Relaxed structures: Pm-3m LaAlO3(110) on P42/mnm SnO2(110)

3 cells of LaAlO3(110) on 3 of SnO2(110), with [1-11] along [1-10]; the film is strained by +4.0% and +2.8% in the plane and −1.4% along its normal. The learned potential PET-MAD placed the film on the substrate, for up to three pairs of terminations. DFT then relaxed up to 6 Å on each side of the interface, with the rest of the substrate held and the rest of the film rigid, and the same atoms of each slab alone.

The strained slab of Pm-3m LaAlO3(110) alone (21 Al, 21 La and 63 O atoms), relaxed in r2SCAN+rVV10:
105
Lattice="0 6.7203 0 -9.6145 0 0 0 0 32" pbc="T T F"
O -8.87 0.611 7.126
O -2.46 2.851 7.125
O -5.665 5.091 7.126
La -6.696 0.29 8.033
La -0.286 2.53 8.034
La -3.491 4.77 8.034
O -1.823 0.366 8.142
O -5.028 2.605 8.141
O -8.232 4.846 8.143
Al -3.308 1.647 8.21
Al -6.512 3.887 8.21
Al -0.102 6.127 8.21
O -4.274 0.299 9.16
O -7.479 2.54 9.16
O -1.069 4.779 9.16
O -9.098 0.279 9.658
O -2.688 2.519 9.658
O -5.891 4.758 9.658
O -6.577 0.439 10.705
La -1.818 0.371 10.746
Al -8.205 1.524 10.723
La -5.023 2.611 10.746
O -0.167 2.68 10.706
Al -1.795 3.764 10.723
La -8.227 4.851 10.746
O -3.371 4.92 10.706
Al -5 6.004 10.723
O -4.135 0.49 11.942
O -7.339 2.731 11.942
O -0.929 4.971 11.942
O -8.926 0.512 12.16
O -2.516 2.752 12.16
O -5.721 4.992 12.16
La -6.598 0.409 13.369
O -1.791 0.409 13.369
Al -3.394 1.529 13.369
O -4.996 2.649 13.369
La -0.189 2.649 13.369
Al -6.598 3.769 13.369
O -8.201 4.889 13.369
La -3.394 4.889 13.369
Al -0.189 6.009 13.369
O -9.002 0.409 14.685
O -4.195 0.409 14.685
O -7.4 2.649 14.685
O -2.592 2.649 14.685
O -5.797 4.889 14.685
O -0.99 4.889 14.685
O -6.598 0.409 16
La -1.791 0.409 16
Al -8.201 1.529 16
La -4.996 2.649 16
O -0.189 2.649 16
Al -1.791 3.769 16
La -8.201 4.889 16
O -3.394 4.889 16
Al -4.996 6.009 16
O -9.002 0.409 17.316
O -4.195 0.409 17.316
O -7.4 2.649 17.316
O -2.592 2.649 17.316
O -5.797 4.889 17.316
O -0.99 4.889 17.316
La -6.598 0.409 18.631
O -1.791 0.409 18.631
Al -3.394 1.529 18.631
O -4.996 2.649 18.631
La -0.189 2.649 18.631
Al -6.598 3.769 18.631
O -8.201 4.889 18.631
La -3.394 4.889 18.631
Al -0.189 6.009 18.631
O -8.922 0.511 19.831
O -2.513 2.752 19.831
O -5.717 4.992 19.831
O -4.134 0.486 20.05
O -7.339 2.726 20.05
O -0.929 4.966 20.05
La -1.827 0.368 21.25
La -5.032 2.609 21.25
La -8.237 4.849 21.25
O -6.575 0.44 21.278
Al -8.204 1.522 21.272
O -0.166 2.68 21.278
Al -1.794 3.763 21.272
O -3.37 4.92 21.278
Al -4.999 6.003 21.272
O -9.09 0.28 22.338
O -2.681 2.52 22.338
O -5.885 4.76 22.338
O -4.273 0.296 22.829
O -7.478 2.537 22.829
O -1.068 4.777 22.829
O -1.815 0.377 23.837
Al -3.316 1.636 23.781
O -5.02 2.617 23.837
Al -6.52 3.876 23.781
O -8.225 4.857 23.837
Al -0.111 6.116 23.781
La -6.715 0.264 23.953
La -0.306 2.504 23.953
La -3.511 4.744 23.953
O -8.876 0.602 24.879
O -2.467 2.842 24.879
O -5.671 5.082 24.879
